Relaxed structures from a DFT study of atomic Cl adsorbed on GaN(10-10), with one OH on each top Ga and one H on each top N

They can include metastable forms and reference structures, such as a clean host or a free molecule. Learned potentials proposed many of the starting structures, and made any amorphous part.

A slab (ClGa48H24N48O12, net moment 1 μB), relaxed in r2SCAN+rVV10 with the first 66 atoms held:
133
Lattice="10.8451 0 0 -4.9375 9.0948 0 0 0 31" pbc="T T F"
H 3.904 1.335 5
H 6.695 2.85 5.001
H -1.358 4.366 5.001
H 1.434 5.881 5.001
H 4.227 7.397 5
H -3.826 8.913 5
O 1.875 0.175 5.474
O 4.667 1.692 5.474
O 7.458 3.207 5.474
O -0.595 4.723 5.474
O 2.197 6.238 5.474
O 4.99 7.754 5.474
H 8.355 1.286 6.27
H 0.302 2.801 6.27
H 3.094 4.317 6.27
H 5.886 5.833 6.27
H -2.167 7.349 6.27
H 0.626 8.865 6.27
Ga 1.416 0.73 7.147
Ga 4.208 2.245 7.147
Ga 7 3.761 7.147
Ga -1.053 5.277 7.147
Ga 1.739 6.793 7.147
Ga 4.531 8.308 7.147
N 8.535 0.926 7.213
N 0.482 2.442 7.213
N 3.275 3.957 7.213
N 6.067 5.473 7.213
N -1.986 6.989 7.213
N 0.806 8.505 7.213
Ga 6.812 0.773 8.089
N 3.098 0.956 8.089
Ga -1.241 2.288 8.089
N 5.89 2.471 8.09
Ga 1.551 3.804 8.089
N -2.163 3.987 8.09
Ga 4.343 5.32 8.089
N 0.629 5.503 8.089
Ga -3.71 6.836 8.089
N 3.421 7.019 8.089
Ga -0.918 8.352 8.089
N -4.632 8.535 8.089
Ga 0.002 0.001 9.917
N 7.124 0.199 9.915
Ga 2.794 1.516 9.917
N -0.929 1.715 9.915
Ga 5.586 3.032 9.918
N 1.863 3.231 9.915
Ga -2.467 4.548 9.918
N 4.656 4.747 9.915
Ga 0.325 6.064 9.917
N -3.397 6.262 9.915
Ga 3.117 7.58 9.917
N -0.605 7.778 9.915
Ga 5.424 0.001 10.837
N 1.702 0.199 10.839
Ga 8.216 1.518 10.838
N 4.494 1.715 10.839
Ga 0.163 3.033 10.837
N 7.285 3.231 10.84
Ga 2.955 4.549 10.837
N -0.767 4.746 10.839
Ga 5.747 6.064 10.838
N 2.025 6.262 10.839
Ga -2.306 7.58 10.837
N 4.817 7.778 10.839
Ga 1.398 0.759 12.672
N 8.524 0.957 12.665
Ga 4.188 2.274 12.672
N 0.468 2.472 12.668
Ga 6.983 3.793 12.67
N 3.257 3.986 12.667
Ga -1.071 5.306 12.672
N 6.051 5.504 12.665
Ga 1.719 6.822 12.672
N -1.998 7.02 12.67
Ga 4.514 8.339 12.67
N 0.786 8.533 12.671
Ga 6.821 0.762 13.574
N 3.098 0.953 13.598
Ga -1.231 2.275 13.59
N 5.891 2.473 13.588
Ga 1.558 3.79 13.59
N -2.161 3.986 13.592
Ga 4.35 5.306 13.583
N 0.628 5.506 13.599
Ga -3.703 6.823 13.585
N 3.422 7.019 13.589
Ga -0.912 8.335 13.6
N -4.633 8.537 13.595
Ga -0.002 0.015 15.424
N 7.132 0.198 15.397
Ga 2.785 1.53 15.425
N -0.927 1.712 15.42
Ga 5.581 3.057 15.411
N 1.862 3.227 15.415
Ga -2.472 4.568 15.416
N 4.655 4.747 15.407
Ga 0.319 6.073 15.428
N -3.397 6.261 15.401
Ga 3.115 7.593 15.413
N -0.606 7.773 15.448
N 1.72 0.168 16.301
Ga 8.228 1.494 16.341
N 4.52 1.693 16.276
N 7.305 3.205 16.287
N -0.75 4.715 16.298
N 2.048 6.232 16.29
N 4.836 7.746 16.291
Ga 0.502 9.091 16.318
Ga 0.18 3.002 16.367
Ga 2.975 4.513 16.353
Ga 5.766 6.029 16.353
Ga -2.31 7.543 16.38
H 1.529 0.52 17.245
H 4.319 1.988 17.239
H 7.095 3.552 17.23
H -0.961 5.062 17.241
H 1.874 6.551 17.247
H 4.639 8.078 17.24
O 8.359 0.781 18.02
O 0.382 2.298 18.03
O 3.145 3.836 18.027
O 5.978 5.33 18.016
O -2.197 6.735 18.007
O 1.001 8.466 18.009
H 6.736 5.752 18.446
H 1.732 9.015 18.371
H 1.11 2.717 18.508
H 3.874 4.237 18.517
H 9.025 1.219 18.566
H -1.796 7.321 18.666
Cl 4.121 0.308 19.216

A slab (ClGa48H24N48O12, net moment 1 μB), relaxed in r2SCAN+rVV10 with the first 66 atoms held:
133
Lattice="10.8451 0 0 -4.9375 9.0948 0 0 0 31" pbc="T T F"
H 3.904 1.335 5
H 6.695 2.85 5.001
H -1.358 4.366 5.001
H 1.434 5.881 5.001
H 4.227 7.397 5
H -3.826 8.913 5
O 1.875 0.175 5.474
O 4.667 1.692 5.474
O 7.458 3.207 5.474
O -0.595 4.723 5.474
O 2.197 6.238 5.474
O 4.99 7.754 5.474
H 8.355 1.286 6.27
H 0.302 2.801 6.27
H 3.094 4.317 6.27
H 5.886 5.833 6.27
H -2.167 7.349 6.27
H 0.626 8.865 6.27
Ga 1.416 0.73 7.147
Ga 4.208 2.245 7.147
Ga 7 3.761 7.147
Ga -1.053 5.277 7.147
Ga 1.739 6.793 7.147
Ga 4.531 8.308 7.147
N 8.535 0.926 7.213
N 0.482 2.442 7.213
N 3.275 3.957 7.213
N 6.067 5.473 7.213
N -1.986 6.989 7.213
N 0.806 8.505 7.213
Ga 6.812 0.773 8.089
N 3.098 0.956 8.089
Ga -1.241 2.288 8.089
N 5.89 2.471 8.09
Ga 1.551 3.804 8.089
N -2.163 3.987 8.09
Ga 4.343 5.32 8.089
N 0.629 5.503 8.089
Ga -3.71 6.836 8.089
N 3.421 7.019 8.089
Ga -0.918 8.352 8.089
N -4.632 8.535 8.089
Ga 0.002 0.001 9.917
N 7.124 0.199 9.915
Ga 2.794 1.516 9.917
N -0.929 1.715 9.915
Ga 5.586 3.032 9.918
N 1.863 3.231 9.915
Ga -2.467 4.548 9.918
N 4.656 4.747 9.915
Ga 0.325 6.064 9.917
N -3.397 6.262 9.915
Ga 3.117 7.58 9.917
N -0.605 7.778 9.915
Ga 5.424 0.001 10.837
N 1.702 0.199 10.839
Ga 8.216 1.518 10.838
N 4.494 1.715 10.839
Ga 0.163 3.033 10.837
N 7.285 3.231 10.84
Ga 2.955 4.549 10.837
N -0.767 4.746 10.839
Ga 5.747 6.064 10.838
N 2.025 6.262 10.839
Ga -2.306 7.58 10.837
N 4.817 7.778 10.839
Ga 1.395 0.758 12.672
N 8.521 0.956 12.668
Ga 4.191 2.277 12.669
N 0.465 2.47 12.667
Ga 6.982 3.791 12.673
N 3.259 3.988 12.664
Ga -1.073 5.306 12.672
N 6.054 5.505 12.671
Ga 1.722 6.823 12.67
N -2.006 7.017 12.671
Ga 4.514 8.338 12.672
N 0.794 8.536 12.665
Ga 6.822 0.759 13.589
N 3.099 0.958 13.587
Ga -1.234 2.274 13.591
N 5.891 2.47 13.592
Ga 1.558 3.79 13.583
N -2.164 3.99 13.599
Ga 4.349 5.307 13.585
N 0.629 5.503 13.589
Ga 7.141 6.819 13.601
N 3.42 7.021 13.595
Ga -0.908 8.341 13.574
N -4.631 8.532 13.598
Ga -0.008 0.014 15.426
N 7.126 0.196 15.419
Ga 2.789 1.541 15.412
N 9.915 1.711 15.416
Ga 5.58 3.053 15.416
N 1.862 3.231 15.407
Ga -2.474 4.557 15.428
N 4.655 4.745 15.402
Ga 0.322 6.077 15.413
N -3.398 6.258 15.449
Ga 3.113 7.594 15.423
N -0.598 7.778 15.396
N 1.728 0.177 16.277
N 4.513 1.689 16.287
N 7.303 3.199 16.298
N -0.745 4.717 16.29
N 2.044 6.23 16.291
Ga -2.29 7.575 16.319
N 4.835 7.747 16.301
Ga 0.499 9.073 16.341
Ga 8.232 1.486 16.367
Ga 0.182 2.998 16.354
Ga 2.973 4.513 16.354
Ga 5.743 6.027 16.381
H 1.528 0.471 17.24
H 4.303 2.034 17.23
H 7.092 3.546 17.241
H -0.919 5.037 17.247
H 1.846 6.562 17.239
H 4.644 8.099 17.245
O 8.429 0.78 18.03
O 0.354 2.322 18.027
O 3.182 3.813 18.016
O 5.856 5.216 18.007
O -1.785 6.944 18.006
O 0.63 8.362 18.02
H 3.941 4.234 18.448
H -1.056 7.494 18.368
H 9.154 1.2 18.512
H 1.083 2.724 18.517
H 1.297 8.8 18.564
H 6.259 5.801 18.665
Cl -3.602 7.874 19.215

A slab (ClGa48H24N48O12, net moment 1 μB), relaxed in r2SCAN+rVV10 with the first 66 atoms held:
133
Lattice="10.8451 0 0 -4.9375 9.0948 0 0 0 31" pbc="T T F"
H 3.904 1.335 5
H 6.695 2.85 5.001
H -1.358 4.366 5.001
H 1.434 5.881 5.001
H 4.227 7.397 5
H -3.826 8.913 5
O 1.875 0.175 5.474
O 4.667 1.692 5.474
O 7.458 3.207 5.474
O -0.595 4.723 5.474
O 2.197 6.238 5.474
O 4.99 7.754 5.474
H 8.355 1.286 6.27
H 0.302 2.801 6.27
H 3.094 4.317 6.27
H 5.886 5.833 6.27
H -2.167 7.349 6.27
H 0.626 8.865 6.27
Ga 1.416 0.73 7.147
Ga 4.208 2.245 7.147
Ga 7 3.761 7.147
Ga -1.053 5.277 7.147
Ga 1.739 6.793 7.147
Ga 4.531 8.308 7.147
N 8.535 0.926 7.213
N 0.482 2.442 7.213
N 3.275 3.957 7.213
N 6.067 5.473 7.213
N -1.986 6.989 7.213
N 0.806 8.505 7.213
Ga 6.812 0.773 8.089
N 3.098 0.956 8.089
Ga -1.241 2.288 8.089
N 5.89 2.471 8.09
Ga 1.551 3.804 8.089
N -2.163 3.987 8.09
Ga 4.343 5.32 8.089
N 0.629 5.503 8.089
Ga -3.71 6.836 8.089
N 3.421 7.019 8.089
Ga -0.918 8.352 8.089
N -4.632 8.535 8.089
Ga 0.002 0.001 9.917
N 7.124 0.199 9.915
Ga 2.794 1.516 9.917
N -0.929 1.715 9.915
Ga 5.586 3.032 9.918
N 1.863 3.231 9.915
Ga -2.467 4.548 9.918
N 4.656 4.747 9.915
Ga 0.325 6.064 9.917
N -3.397 6.262 9.915
Ga 3.117 7.58 9.917
N -0.605 7.778 9.915
Ga 5.424 0.001 10.837
N 1.702 0.199 10.839
Ga 8.216 1.518 10.838
N 4.494 1.715 10.839
Ga 0.163 3.033 10.837
N 7.285 3.231 10.84
Ga 2.955 4.549 10.837
N -0.767 4.746 10.839
Ga 5.747 6.064 10.838
N 2.025 6.262 10.839
Ga -2.306 7.58 10.837
N 4.817 7.778 10.839
Ga 1.396 0.759 12.672
N 8.523 0.957 12.671
Ga 4.191 2.276 12.671
N 0.463 2.47 12.671
Ga 6.982 3.791 12.673
N 3.263 3.989 12.665
Ga -1.073 5.305 12.672
N 6.052 5.503 12.669
Ga 1.722 6.825 12.669
N -2.004 7.018 12.667
Ga 4.513 8.338 12.672
N 0.79 8.535 12.664
Ga 6.818 0.76 13.585
N 3.098 0.956 13.589
Ga 9.609 2.271 13.601
N 5.889 2.474 13.595
Ga 1.561 3.794 13.575
N -2.163 3.985 13.598
Ga 4.353 5.306 13.589
N 0.63 5.505 13.588
Ga -3.703 6.822 13.591
N 3.423 7.018 13.592
Ga -0.91 8.337 13.583
N -4.633 8.538 13.599
Ga -0.004 0.01 15.428
N 7.124 0.198 15.401
Ga 2.792 1.529 15.413
N -0.928 1.71 15.449
Ga 5.582 3.047 15.424
N 1.872 3.23 15.397
Ga -2.476 4.562 15.426
N 4.657 4.744 15.419
Ga 0.32 6.088 15.412
N 7.446 6.258 15.415
Ga 3.112 7.6 15.417
N -0.606 7.778 15.408
N 1.725 0.169 16.291
N 4.513 1.683 16.292
Ga 0.18 3.027 16.318
N 7.304 3.2 16.3
Ga 2.968 4.526 16.341
N -0.741 4.724 16.277
N 2.045 6.236 16.287
N 4.835 7.747 16.298
Ga 8.211 1.48 16.38
Ga 5.764 6.033 16.367
Ga -2.286 7.544 16.355
Ga 0.505 9.06 16.354
H 1.551 0.488 17.248
H 4.314 2.016 17.24
H 7.113 3.552 17.245
H -0.941 5.019 17.24
H 1.835 6.582 17.23
H 4.624 8.093 17.241
O 8.324 0.67 18.006
O 0.681 2.401 18.009
O 3.105 3.815 18.021
O 5.962 5.327 18.03
O -2.117 6.866 18.027
O 0.715 8.36 18.016
H 1.409 2.95 18.372
H 1.472 8.781 18.45
H 6.688 5.747 18.51
H -1.39 7.267 18.52
H 3.774 4.254 18.562
H 8.726 1.254 18.666
Cl -1.14 3.335 19.215

A slab (ClGa48H24N48O12, net moment 1 μB), relaxed in r2SCAN+rVV10 with the first 66 atoms held:
133
Lattice="10.8451 0 0 -4.9375 9.0948 0 0 0 31" pbc="T T F"
H 3.904 1.335 5
H 6.695 2.85 5.001
H -1.358 4.366 5.001
H 1.434 5.881 5.001
H 4.227 7.397 5
H -3.826 8.913 5
O 1.875 0.175 5.474
O 4.667 1.692 5.474
O 7.458 3.207 5.474
O -0.595 4.723 5.474
O 2.197 6.238 5.474
O 4.99 7.754 5.474
H 8.355 1.286 6.27
H 0.302 2.801 6.27
H 3.094 4.317 6.27
H 5.886 5.833 6.27
H -2.167 7.349 6.27
H 0.626 8.865 6.27
Ga 1.416 0.73 7.147
Ga 4.208 2.245 7.147
Ga 7 3.761 7.147
Ga -1.053 5.277 7.147
Ga 1.739 6.793 7.147
Ga 4.531 8.308 7.147
N 8.535 0.926 7.213
N 0.482 2.442 7.213
N 3.275 3.957 7.213
N 6.067 5.473 7.213
N -1.986 6.989 7.213
N 0.806 8.505 7.213
Ga 6.812 0.773 8.089
N 3.098 0.956 8.089
Ga -1.241 2.288 8.089
N 5.89 2.471 8.09
Ga 1.551 3.804 8.089
N -2.163 3.987 8.09
Ga 4.343 5.32 8.089
N 0.629 5.503 8.089
Ga -3.71 6.836 8.089
N 3.421 7.019 8.089
Ga -0.918 8.352 8.089
N -4.632 8.535 8.089
Ga 0.002 0.001 9.917
N 7.124 0.199 9.915
Ga 2.794 1.516 9.917
N -0.929 1.715 9.915
Ga 5.586 3.032 9.918
N 1.863 3.231 9.915
Ga -2.467 4.548 9.918
N 4.656 4.747 9.915
Ga 0.325 6.064 9.917
N -3.397 6.262 9.915
Ga 3.117 7.58 9.917
N -0.605 7.778 9.915
Ga 5.424 0.001 10.837
N 1.702 0.199 10.839
Ga 8.216 1.518 10.838
N 4.494 1.715 10.839
Ga 0.163 3.033 10.837
N 7.285 3.231 10.84
Ga 2.955 4.549 10.837
N -0.767 4.746 10.839
Ga 5.747 6.064 10.838
N 2.025 6.262 10.839
Ga -2.306 7.58 10.837
N 4.817 7.778 10.839
Ga 1.399 0.762 12.669
N 8.518 0.955 12.667
Ga 4.19 2.275 12.672
N 0.467 2.472 12.664
Ga 6.98 3.791 12.672
N 3.262 3.989 12.671
Ga -1.07 5.307 12.67
N 6.047 5.502 12.672
Ga 1.722 6.822 12.672
N -1.998 7.02 12.665
Ga 4.511 8.337 12.672
N 0.791 8.535 12.668
Ga 6.819 0.758 13.591
N 3.1 0.955 13.592
Ga -1.234 2.274 13.583
N 5.889 2.474 13.599
Ga 1.558 3.792 13.585
N -2.163 3.987 13.589
Ga 4.348 5.303 13.601
N 0.628 5.506 13.595
Ga -3.7 6.826 13.575
N 3.422 7.016 13.598
Ga -0.908 8.338 13.589
N -4.631 8.537 13.587
Ga -0.003 0.025 15.411
N 7.123 0.195 15.415
Ga 2.789 1.537 15.416
N -0.93 1.715 15.408
Ga 5.58 3.041 15.428
N 1.864 3.229 15.402
Ga -2.469 4.561 15.413
N 4.656 4.742 15.449
Ga 0.321 6.079 15.424
N -3.389 6.262 15.398
Ga 3.108 7.594 15.425
N -0.604 7.776 15.419
N 1.721 0.173 16.287
N 4.511 1.683 16.298
N 7.309 3.201 16.291
N -0.748 4.715 16.292
Ga 5.763 6.059 16.319
N 2.043 6.231 16.301
Ga -2.293 7.558 16.341
N 4.843 7.756 16.277
Ga 8.235 1.481 16.354
Ga 0.182 2.998 16.354
Ga 2.951 4.512 16.381
Ga 0.503 9.065 16.367
H 1.51 0.521 17.229
H 4.3 2.03 17.241
H 7.135 3.52 17.248
H -0.947 5.048 17.24
H 1.853 6.583 17.246
H 4.643 8.05 17.24
O 8.404 0.802 18.027
O 0.392 2.296 18.016
O 3.064 3.702 18.008
O 6.259 5.434 18.01
O -2.159 6.848 18.021
O 0.703 8.361 18.03
H 1.151 2.716 18.448
H 6.989 5.982 18.373
H 9.133 1.202 18.519
H 1.432 8.78 18.508
H -1.491 7.286 18.563
H 3.466 4.286 18.666
Cl 4.444 6.37 19.218
